Relaxed structures: P63/mmc Al5C3N(0001) on R-3 ZnTiO3(0001)

7 cells of Al5C3N(0001) on 3 of ZnTiO3(0001), with [5-4-10] along [10-10]; the film is strained by −0.1% and −0.1% in the plane and +0.2% along its normal. The learned potential PET-MAD placed the film on the substrate, for up to three pairs of terminations. DFT then relaxed up to 6 Å on each side of the interface, with the rest of the substrate held and the rest of the film rigid, and the same atoms of each slab alone.

The interface (70 Al, 42 C, 14 N, 72 O, 24 Ti and 24 Zn atoms), relaxed in r2SCAN+rVV10:
246
Lattice="0 8.7805 0 -7.6041 -4.3902 0 0 0 51.2" pbc="T T F"
Zn -5.073 -0.001 6.819
Zn -0.004 -0.001 6.819
Zn -2.538 4.39 6.819
O -6.638 -2.811 7.052
O -4.187 -1.629 7.052
O -6.926 0.046 7.051
O -1.856 0.046 7.051
O -4.103 1.579 7.052
O -6.721 2.761 7.052
O -1.652 2.761 7.052
O -4.391 4.436 7.051
O -1.569 5.969 7.052
Ti -2.537 -1.466 7.877
Ti -5.072 2.924 7.877
Ti -0.003 2.924 7.877
Ti -5.071 -2.928 8.364
Ti -2.537 1.462 8.364
Ti -0.002 5.852 8.364
O -6.029 -1.551 9.233
O -3.251 -0.058 9.232
O -5.932 1.6 9.23
O -0.863 1.6 9.23
O -3.495 2.839 9.233
O -5.785 4.333 9.232
O -0.716 4.333 9.232
O -3.397 5.991 9.23
O -0.96 7.23 9.233
Zn -5.07 -0.002 10.093
Zn -2.536 4.388 10.093
Zn -0.001 8.778 10.093
Zn -2.535 -1.464 10.811
Zn -5.07 2.926 10.811
Zn 0 2.926 10.811
O -6.752 -3.09 11.653
O -4.369 -1.389 11.653
O -6.622 0.088 11.653
O -1.553 0.088 11.653
O -4.217 1.301 11.653
O -6.904 3.002 11.653
O -1.835 3.002 11.653
O -4.087 4.478 11.653
O -1.682 5.691 11.653
Ti -5.069 -2.927 12.468
Ti -2.535 1.463 12.468
Ti 0 5.854 12.468
Ti -5.069 0 13.03
Ti 0 0 13.03
Ti -2.535 4.39 13.03
O -5.77 -1.538 13.845
O -3.387 0.163 13.845
O -6.052 1.375 13.845
O -0.982 1.375 13.845
O -3.235 2.852 13.845
O -5.922 4.553 13.845
O -0.852 4.553 13.845
O -3.517 5.766 13.845
O -0.7 7.242 13.845
Zn -2.535 -1.463 14.677
Zn -5.069 2.927 14.677
Zn 0 2.927 14.677
Zn -5.069 -2.927 15.428
Zn -2.535 1.463 15.428
Zn 0 5.854 15.428
O -6.904 -2.852 16.261
O -4.087 -1.376 16.261
O -6.752 -0.163 16.261
O -1.682 -0.163 16.261
O -4.369 1.538 16.261
O -6.622 3.015 16.261
O -1.553 3.015 16.261
O -4.217 4.227 16.261
O -1.835 5.929 16.261
Ti -5.069 0 17.076
Ti 0 0 17.076
Ti -2.535 4.39 17.076
Ti -2.535 -1.463 17.637
Ti -5.069 2.927 17.637
Ti 0 2.927 17.637
O -5.922 -1.301 18.452
O -3.517 -0.088 18.452
O -5.77 1.389 18.452
O -0.7 1.388 18.452
O -3.387 3.09 18.452
O -6.052 4.302 18.452
O -0.982 4.302 18.452
O -3.235 5.779 18.452
O -0.852 7.48 18.452
Zn -7.588 1.463 19.254
Zn -2.542 1.477 19.254
Zn -5.077 5.84 19.254
Zn -5.046 -0.02 20.048
Zn -0.025 -0.01 20.048
Zn -2.528 4.417 20.048
O -6.622 -2.821 20.788
O -6.918 0.061 20.788
O -4.064 1.537 20.848
O -6.771 2.751 20.849
O -1.663 2.755 20.788
O -4.367 4.488 20.849
O -4.148 -1.571 20.991
O -1.817 -0.013 20.99
O -1.632 5.97 20.989
Ti -7.603 -1.466 21.729
Ti -5.068 2.926 21.731
Ti -2.532 7.315 21.885
Ti -5.173 -2.972 22.161
Ti -7.51 1.391 22.16
Ti -2.519 1.576 22.161
O -5.822 1.494 22.914
O -3.451 2.986 22.915
O -5.93 4.295 22.915
O -6.051 -1.555 22.951
O -0.852 1.627 22.95
O -0.695 4.313 22.951
O -3.051 0.112 23.315
O -3.639 6.076 23.315
O -0.907 6.975 23.314
Zn -4.975 -0.121 23.7
Zn -0.148 -0.022 23.7
Zn -2.475 4.527 23.701
Al -2.85 0.423 25.265
Al -4.009 6.092 25.265
Al -0.735 6.644 25.264
Al -5.066 2.923 25.54
C -4.388 -0.792 25.712
C -1.018 -0.197 25.711
C -2.187 5.367 25.711
Al -7.147 -3.271 25.841
Al -6.265 -0.173 25.841
Al -1.785 3.432 25.84
C -6.556 1.714 25.863
C -3.274 2.237 25.863
C -5.367 4.818 25.864
C -7.6 -1.468 26.069
Al -4.306 -0.829 27.683
Al -1.09 -0.25 27.683
Al -2.196 5.456 27.682
Al -6.556 1.753 27.774
Al -3.307 2.216 27.774
Al -5.333 4.798 27.774
Al -7.6 -1.468 27.938
C -2.885 0.379 28.732
C -3.952 6.082 28.732
C -0.753 6.697 28.732
C -7.231 -3.371 28.777
C -6.136 -0.197 28.777
C -5.065 2.922 28.79
C -1.828 3.554 28.777
Al -2.53 7.313 29.744
Al -5.737 -2.086 29.754
Al -4.737 1.022 29.757
Al -1.461 1.618 29.754
Al -6.874 3.589 29.757
Al -3.583 4.156 29.757
Al -0.391 4.844 29.754
C -5.788 -2.096 31.67
C -4.702 1.04 31.67
C -1.443 1.667 31.67
C -6.875 3.549 31.67
C -3.616 4.176 31.67
C -0.357 4.803 31.67
C -2.53 7.312 31.67
Al -7.237 -3.35 31.964
Al -6.151 -0.214 31.964
Al -2.892 0.413 31.964
Al -5.065 2.922 31.964
Al -1.806 3.549 31.964
Al -3.978 6.057 31.964
Al -0.719 6.685 31.964
N -7.237 -3.35 33.959
Al -5.788 -2.095 33.959
N -6.151 -0.214 33.959
N -2.892 0.413 33.959
Al -4.702 1.041 33.959
Al -1.443 1.668 33.959
N -5.064 2.922 33.959
Al -6.875 3.549 33.959
N -1.805 3.549 33.959
Al -3.616 4.177 33.959
Al -0.357 4.804 33.959
N -3.978 6.058 33.959
N -0.719 6.685 33.959
Al -2.529 7.312 33.959
Al -7.237 -3.35 35.954
Al -6.151 -0.214 35.954
Al -2.892 0.413 35.954
Al -5.064 2.922 35.954
Al -1.805 3.549 35.954
Al -3.978 6.057 35.954
Al -0.719 6.685 35.954
C -5.788 -2.096 36.247
C -4.702 1.04 36.247
C -1.443 1.667 36.247
C -6.875 3.549 36.247
C -3.616 4.176 36.247
C -0.357 4.803 36.247
C -2.529 7.312 36.247
Al -5.788 -2.095 38.164
Al -4.702 1.041 38.164
Al -1.443 1.668 38.164
Al -6.874 3.55 38.164
Al -3.615 4.177 38.164
Al -0.357 4.804 38.164
Al -2.529 7.313 38.164
C -7.237 -3.35 39.158
C -6.15 -0.214 39.158
C -2.892 0.413 39.158
C -5.064 2.922 39.158
C -1.805 3.549 39.158
C -3.978 6.058 39.158
C -0.719 6.685 39.158
Al -7.6 -1.469 40.148
Al -4.341 -0.841 40.148
Al -1.082 -0.214 40.148
Al -6.513 1.667 40.148
Al -3.254 2.294 40.148
Al -5.427 4.803 40.148
Al -2.168 5.43 40.148
C -7.596 -1.472 42.059
C -4.338 -0.845 42.059
C -1.079 -0.217 42.059
C -6.51 1.664 42.059
C -3.251 2.291 42.059
C -5.424 4.8 42.059
C -2.165 5.427 42.059
Al -7.234 -3.353 42.38
Al -6.147 -0.217 42.38
Al -2.888 0.41 42.38
Al -5.061 2.919 42.38
Al -1.802 3.546 42.38
Al -3.975 6.055 42.38
Al -0.716 6.682 42.38
Al -7.596 -1.472 44.273
Al -4.337 -0.845 44.273
Al -1.078 -0.218 44.273
Al -6.51 1.664 44.273
Al -3.251 2.291 44.273
Al -5.424 4.8 44.273
Al -2.165 5.427 44.273
N -7.234 -3.354 44.412
N -6.148 -0.219 44.412
N -2.889 0.409 44.412
N -5.061 2.917 44.412
N -1.802 3.544 44.412
N -3.975 6.053 44.412
N -0.716 6.68 44.412

The strained slab of P63/mmc Al5C3N(0001) alone (70 Al, 42 C and 14 N atoms), relaxed in r2SCAN+rVV10:
126
Lattice="0 8.7805 0 -7.6041 -4.3902 0 0 0 32" pbc="T T F"
Al -7.237 -3.351 6.598
Al -6.149 -0.216 6.598
Al -2.891 0.412 6.598
Al -5.063 2.92 6.598
Al -1.805 3.548 6.598
Al -3.977 6.055 6.598
Al -0.718 6.684 6.598
C -7.598 -1.47 6.827
C -4.339 -0.844 6.827
C -1.081 -0.216 6.827
C -6.512 1.666 6.827
C -3.253 2.293 6.827
C -5.426 4.802 6.827
C -2.166 5.429 6.827
Al -7.598 -1.47 8.764
Al -4.339 -0.843 8.764
Al -1.08 -0.216 8.764
Al -6.512 1.666 8.764
Al -3.253 2.293 8.764
Al -5.425 4.802 8.764
Al -2.166 5.429 8.764
C -7.236 -3.351 9.764
C -6.149 -0.216 9.764
C -2.89 0.412 9.765
C -5.063 2.92 9.764
C -1.804 3.548 9.764
C -3.977 6.056 9.765
C -0.718 6.684 9.765
Al -5.787 -2.097 10.758
Al -4.701 1.039 10.758
Al -1.442 1.666 10.758
Al -6.873 3.548 10.758
Al -3.614 4.175 10.758
Al -0.355 4.802 10.758
Al -2.528 7.311 10.758
C -5.787 -2.096 12.675
C -4.701 1.04 12.675
C -1.442 1.667 12.675
C -6.873 3.548 12.675
C -3.614 4.176 12.675
C -0.355 4.803 12.675
C -2.528 7.311 12.675
Al -7.236 -3.351 12.969
Al -6.149 -0.215 12.969
Al -2.89 0.412 12.969
Al -5.063 2.921 12.969
Al -1.804 3.548 12.969
Al -3.977 6.057 12.969
Al -0.718 6.684 12.969
N -7.235 -3.35 14.963
Al -5.787 -2.096 14.964
N -6.149 -0.214 14.963
N -2.89 0.413 14.963
Al -4.7 1.04 14.964
Al -1.441 1.667 14.964
N -5.063 2.922 14.963
Al -6.873 3.549 14.964
N -1.804 3.549 14.963
Al -3.614 4.176 14.964
Al -0.355 4.803 14.964
N -3.976 6.058 14.963
N -0.717 6.685 14.963
Al -2.528 7.312 14.964
Al -7.235 -3.351 16.959
Al -6.149 -0.215 16.959
Al -2.89 0.412 16.959
Al -5.062 2.921 16.959
Al -1.804 3.548 16.959
Al -3.976 6.057 16.959
Al -0.717 6.684 16.959
C -5.787 -2.096 17.252
C -4.7 1.04 17.252
C -1.441 1.667 17.252
C -6.873 3.548 17.252
C -3.614 4.175 17.252
C -0.355 4.803 17.252
C -2.528 7.311 17.252
Al -5.786 -2.096 19.169
Al -4.7 1.04 19.169
Al -1.441 1.668 19.169
Al -6.873 3.549 19.169
Al -3.614 4.176 19.169
Al -0.355 4.803 19.169
Al -2.527 7.312 19.169
C -7.235 -3.351 20.163
C -6.149 -0.215 20.163
C -2.89 0.412 20.163
C -5.062 2.921 20.163
C -1.804 3.548 20.163
C -3.976 6.057 20.163
C -0.717 6.684 20.163
Al -7.598 -1.469 21.153
Al -4.339 -0.842 21.153
Al -1.08 -0.215 21.153
Al -6.511 1.667 21.153
Al -3.253 2.294 21.153
Al -5.425 4.802 21.153
Al -2.166 5.43 21.153
C -7.595 -1.472 23.064
C -4.336 -0.845 23.064
C -1.077 -0.218 23.064
C -6.508 1.664 23.064
C -3.249 2.291 23.064
C -5.422 4.799 23.064
C -2.163 5.427 23.064
Al -7.232 -3.354 23.385
Al -6.146 -0.218 23.385
Al -2.887 0.409 23.385
Al -5.059 2.918 23.385
Al -1.8 3.545 23.385
Al -3.973 6.054 23.385
Al -0.714 6.681 23.385
Al -7.595 -1.473 25.278
Al -4.336 -0.845 25.278
Al -1.077 -0.218 25.278
Al -6.508 1.663 25.278
Al -3.249 2.29 25.278
Al -5.422 4.799 25.278
Al -2.163 5.426 25.278
N -7.232 -3.355 25.417
N -6.146 -0.219 25.417
N -2.887 0.408 25.417
N -5.06 2.917 25.417
N -1.801 3.544 25.417
N -3.973 6.053 25.417
N -0.714 6.68 25.417

The interface (70 Al, 42 C, 14 N, 72 O, 24 Ti and 24 Zn atoms), relaxed in r2SCAN+rVV10:
246
Lattice="0 8.7805 0 -7.6041 -4.3902 0 0 0 51.2" pbc="T T F"
Zn -5.073 -0.001 6.75
Zn -0.004 -0.001 6.75
Zn -2.538 4.39 6.75
O -6.638 -2.811 6.983
O -4.187 -1.629 6.983
O -6.926 0.046 6.982
O -1.856 0.046 6.982
O -4.103 1.579 6.983
O -6.721 2.761 6.983
O -1.652 2.761 6.983
O -4.391 4.436 6.982
O -1.569 5.969 6.983
Ti -2.537 -1.466 7.808
Ti -5.072 2.924 7.808
Ti -0.003 2.924 7.808
Ti -5.071 -2.928 8.294
Ti -2.537 1.462 8.294
Ti -0.002 5.852 8.294
O -6.029 -1.551 9.164
O -3.251 -0.058 9.163
O -5.932 1.6 9.161
O -0.863 1.6 9.161
O -3.495 2.839 9.164
O -5.785 4.333 9.163
O -0.716 4.333 9.163
O -3.397 5.991 9.161
O -0.96 7.23 9.164
Zn -5.07 -0.002 10.024
Zn -2.536 4.388 10.024
Zn -0.001 8.778 10.024
Zn -2.535 -1.464 10.742
Zn -5.07 2.926 10.742
Zn 0 2.926 10.742
O -6.752 -3.09 11.584
O -4.369 -1.389 11.584
O -6.622 0.088 11.584
O -1.553 0.088 11.584
O -4.217 1.301 11.584
O -6.904 3.002 11.584
O -1.835 3.002 11.584
O -4.087 4.478 11.584
O -1.682 5.691 11.584
Ti -5.069 -2.927 12.399
Ti -2.535 1.463 12.399
Ti 0 5.854 12.399
Ti -5.069 0 12.96
Ti 0 0 12.96
Ti -2.535 4.39 12.96
O -5.77 -1.538 13.776
O -3.387 0.163 13.776
O -6.052 1.375 13.776
O -0.982 1.375 13.776
O -3.235 2.852 13.776
O -5.922 4.553 13.776
O -0.852 4.553 13.776
O -3.517 5.766 13.776
O -0.7 7.242 13.776
Zn -2.535 -1.463 14.608
Zn -5.069 2.927 14.608
Zn 0 2.927 14.608
Zn -5.069 -2.927 15.359
Zn -2.535 1.463 15.359
Zn 0 5.854 15.359
O -6.904 -2.852 16.191
O -4.087 -1.376 16.191
O -6.752 -0.163 16.191
O -1.682 -0.163 16.191
O -4.369 1.538 16.191
O -6.622 3.015 16.191
O -1.553 3.015 16.191
O -4.217 4.227 16.191
O -1.835 5.929 16.191
Ti -5.069 0 17.007
Ti 0 0 17.007
Ti -2.535 4.39 17.007
Ti -2.535 -1.463 17.568
Ti -5.069 2.927 17.568
Ti 0 2.927 17.568
O -5.922 -1.301 18.383
O -3.517 -0.088 18.383
O -5.77 1.389 18.383
O -0.7 1.388 18.383
O -3.387 3.09 18.383
O -6.052 4.302 18.383
O -0.982 4.302 18.383
O -3.235 5.779 18.383
O -0.852 7.48 18.383
Zn -5.081 -2.909 19.184
Zn -2.513 1.464 19.184
Zn -0.01 5.835 19.184
Zn -5.059 0.03 19.98
Zn -7.584 4.367 19.979
Zn -2.566 4.385 19.979
O -4.2 -1.639 20.712
O -1.856 0.067 20.711
O -1.55 5.964 20.712
O -6.596 -2.861 20.769
O -6.898 0.11 20.769
O -1.716 2.753 20.769
O -4.186 1.583 20.955
O -6.676 2.835 20.955
O -4.347 4.366 20.954
Ti -2.534 -1.463 21.65
Ti -0.001 2.927 21.646
Ti -5.07 2.929 21.858
Ti -5.056 -2.819 22.095
Ti -2.451 1.399 22.096
Ti -0.098 5.812 22.095
O -5.991 -1.401 22.812
O -0.754 1.5 22.812
O -0.86 4.295 22.813
O -3.222 -0.077 22.877
O -3.392 6.03 22.876
O -0.992 7.22 22.876
O -6.194 1.681 23.297
O -3.428 2.578 23.297
O -5.587 4.525 23.296
Zn -5.012 0.1 23.573
Zn -7.548 4.292 23.573
Zn -2.649 4.392 23.573
Al -6.558 1.692 25.245
Al -3.254 2.257 25.246
Al -5.396 4.836 25.245
N -4.716 0.961 25.482
N -6.95 3.606 25.481
N -3.543 4.218 25.481
N -5.783 -2.108 25.615
N -1.47 1.674 25.615
N -0.352 4.83 25.615
N -2.535 -1.462 25.742
Al -0.001 2.929 25.774
Al -4.316 -0.918 25.931
Al -1.174 -0.192 25.931
Al -2.117 5.505 25.931
Al -5.808 -2.175 27.635
Al -4.738 1.093 27.6
Al -1.517 1.729 27.635
Al -6.826 3.559 27.6
Al -3.647 4.134 27.6
Al -0.282 4.842 27.635
Al -2.535 -1.462 27.773
C 0 2.929 27.933
C -4.381 -0.83 27.966
C -1.065 -0.179 27.966
C -6.505 1.711 27.993
C -3.298 2.295 27.992
C -5.407 4.78 27.993
C -2.16 5.405 27.966
Al -4.378 -0.82 29.889
Al -1.058 -0.186 29.889
Al -6.509 1.696 29.892
Al -3.283 2.299 29.892
Al -0.001 2.929 29.865
Al -5.419 4.791 29.892
Al -2.169 5.402 29.889
C -5.794 -2.089 30.883
C -2.535 -1.462 30.883
C -4.708 1.047 30.883
C -1.449 1.674 30.883
C -6.881 3.556 30.883
C -3.622 4.183 30.883
C -0.363 4.81 30.883
Al -7.243 -3.343 31.877
Al -6.157 -0.207 31.877
Al -2.898 0.42 31.877
Al -5.071 2.928 31.877
Al -1.812 3.556 31.877
Al -3.984 6.064 31.877
Al -0.725 6.692 31.877
C -7.242 -3.342 33.794
C -6.156 -0.206 33.794
C -2.897 0.421 33.794
C -5.07 2.93 33.794
C -1.811 3.557 33.794
C -3.984 6.066 33.794
C -0.725 6.693 33.794
Al -5.794 -2.088 34.088
Al -2.535 -1.461 34.088
Al -4.708 1.048 34.088
Al -1.449 1.675 34.088
Al -6.88 3.557 34.088
Al -3.622 4.184 34.088
Al -0.363 4.811 34.088
Al -7.243 -3.343 36.083
N -5.794 -2.088 36.082
N -2.535 -1.461 36.082
Al -6.157 -0.207 36.083
Al -2.898 0.42 36.083
N -4.708 1.048 36.082
N -1.449 1.675 36.082
Al -5.071 2.929 36.083
N -6.88 3.556 36.082
Al -1.812 3.556 36.083
N -3.622 4.183 36.082
N -0.363 4.811 36.082
Al -3.984 6.065 36.083
Al -0.725 6.692 36.083
Al -5.794 -2.088 38.077
Al -2.535 -1.461 38.077
Al -4.708 1.048 38.077
Al -1.449 1.675 38.077
Al -6.881 3.557 38.077
Al -3.622 4.184 38.077
Al -0.363 4.811 38.077
C -7.243 -3.342 38.371
C -6.156 -0.207 38.371
C -2.897 0.421 38.371
C -5.07 2.929 38.371
C -1.811 3.557 38.371
C -3.984 6.065 38.371
C -0.725 6.692 38.371
Al -7.242 -3.344 40.285
Al -6.156 -0.209 40.285
Al -2.897 0.419 40.285
Al -5.07 2.927 40.285
Al -1.811 3.555 40.285
Al -3.984 6.063 40.285
Al -0.725 6.69 40.285
C -5.793 -2.09 41.269
C -2.534 -1.463 41.269
C -4.707 1.046 41.269
C -1.448 1.673 41.269
C -6.88 3.554 41.269
C -3.621 4.182 41.269
C -0.362 4.809 41.269
Al -4.346 -0.838 42.276
Al -1.087 -0.211 42.276
Al -6.519 1.67 42.276
Al -3.26 2.298 42.276
Al -0.001 2.925 42.276
Al -5.432 4.806 42.276
Al -2.173 5.434 42.276
C -4.346 -0.836 44.218
C -1.087 -0.209 44.218
C -6.518 1.673 44.218
C -3.259 2.3 44.218
C 0 2.927 44.218
C -5.432 4.809 44.218
C -2.173 5.436 44.218
Al -5.794 -2.09 44.463
Al -2.535 -1.463 44.463
Al -4.708 1.046 44.463
Al -1.449 1.673 44.463
Al -6.881 3.554 44.463
Al -3.622 4.182 44.463
Al -0.363 4.809 44.463

The strained slab of P63/mmc Al5C3N(0001) alone (70 Al, 42 C and 14 N atoms), relaxed in r2SCAN+rVV10:
126
Lattice="0 8.7805 0 -7.6041 -4.3902 0 0 0 32" pbc="T T F"
N -5.794 -2.087 6.588
N -2.536 -1.46 6.588
N -4.708 1.049 6.588
N -1.449 1.676 6.588
N -6.881 3.558 6.588
N -3.622 4.185 6.588
N -0.363 4.812 6.588
Al -4.346 -0.832 6.724
Al -1.088 -0.206 6.724
Al -6.519 1.676 6.724
Al -3.26 2.303 6.724
Al -0.001 2.93 6.724
Al -5.433 4.812 6.724
Al -2.173 5.439 6.724
Al -5.795 -2.087 8.613
Al -2.536 -1.46 8.613
Al -4.708 1.049 8.613
Al -1.449 1.676 8.613
Al -6.881 3.558 8.613
Al -3.622 4.185 8.613
Al -0.363 4.812 8.613
C -4.346 -0.833 8.927
C -1.087 -0.205 8.927
C -6.519 1.676 8.927
C -3.26 2.303 8.927
C -0.001 2.93 8.927
C -5.432 4.812 8.927
C -2.174 5.439 8.927
Al -4.346 -0.832 10.84
Al -1.087 -0.205 10.84
Al -6.519 1.677 10.84
Al -3.26 2.304 10.84
Al -0.001 2.931 10.84
Al -5.433 4.813 10.84
Al -2.174 5.44 10.84
C -5.795 -2.086 11.836
C -2.536 -1.459 11.836
C -4.708 1.05 11.836
C -1.45 1.677 11.836
C -6.881 3.559 11.836
C -3.622 4.186 11.836
C -0.363 4.813 11.836
Al -7.244 -3.34 12.829
Al -6.157 -0.205 12.829
Al -2.899 0.423 12.829
Al -5.071 2.931 12.829
Al -1.812 3.558 12.829
Al -3.985 6.067 12.829
Al -0.726 6.694 12.829
C -7.243 -3.339 14.746
C -6.157 -0.203 14.746
C -2.898 0.424 14.746
C -5.07 2.933 14.746
C -1.811 3.56 14.746
C -3.984 6.068 14.746
C -0.725 6.696 14.746
Al -5.795 -2.085 15.04
Al -2.536 -1.458 15.04
Al -4.708 1.051 15.04
Al -1.45 1.678 15.04
Al -6.881 3.56 15.04
Al -3.622 4.187 15.04
Al -0.363 4.814 15.04
Al -7.244 -3.34 17.036
N -5.795 -2.086 17.035
N -2.536 -1.458 17.035
Al -6.157 -0.204 17.036
Al -2.899 0.423 17.036
N -4.708 1.05 17.035
N -1.449 1.677 17.035
Al -5.071 2.932 17.036
N -6.881 3.559 17.035
Al -1.812 3.559 17.036
N -3.622 4.186 17.035
N -0.363 4.813 17.035
Al -3.985 6.068 17.036
Al -0.726 6.695 17.036
Al -5.795 -2.085 19.03
Al -2.536 -1.458 19.03
Al -4.708 1.051 19.03
Al -1.45 1.678 19.03
Al -6.881 3.559 19.03
Al -3.622 4.187 19.03
Al -0.363 4.814 19.03
C -7.243 -3.34 19.323
C -6.157 -0.204 19.323
C -2.898 0.423 19.323
C -5.071 2.932 19.323
C -1.812 3.559 19.323
C -3.984 6.068 19.323
C -0.725 6.695 19.323
Al -7.243 -3.342 21.237
Al -6.157 -0.206 21.237
Al -2.898 0.421 21.237
Al -5.07 2.93 21.237
Al -1.811 3.557 21.237
Al -3.984 6.066 21.237
Al -0.725 6.693 21.237
C -5.794 -2.087 22.222
C -2.535 -1.46 22.222
C -4.707 1.048 22.222
C -1.449 1.676 22.222
C -6.88 3.557 22.222
C -3.621 4.184 22.222
C -0.362 4.812 22.222
Al -4.346 -0.836 23.229
Al -1.088 -0.208 23.229
Al -6.519 1.673 23.229
Al -3.26 2.3 23.229
Al -0.001 2.928 23.229
Al -5.433 4.809 23.229
Al -2.174 5.436 23.229
C -4.346 -0.833 25.171
C -1.087 -0.206 25.171
C -6.519 1.675 25.171
C -3.26 2.303 25.171
C -0.001 2.93 25.171
C -5.432 4.811 25.171
C -2.173 5.439 25.171
Al -5.795 -2.087 25.415
Al -2.536 -1.46 25.415
Al -4.708 1.048 25.415
Al -1.45 1.676 25.415
Al -6.881 3.557 25.415
Al -3.622 4.184 25.415
Al -0.363 4.812 25.415
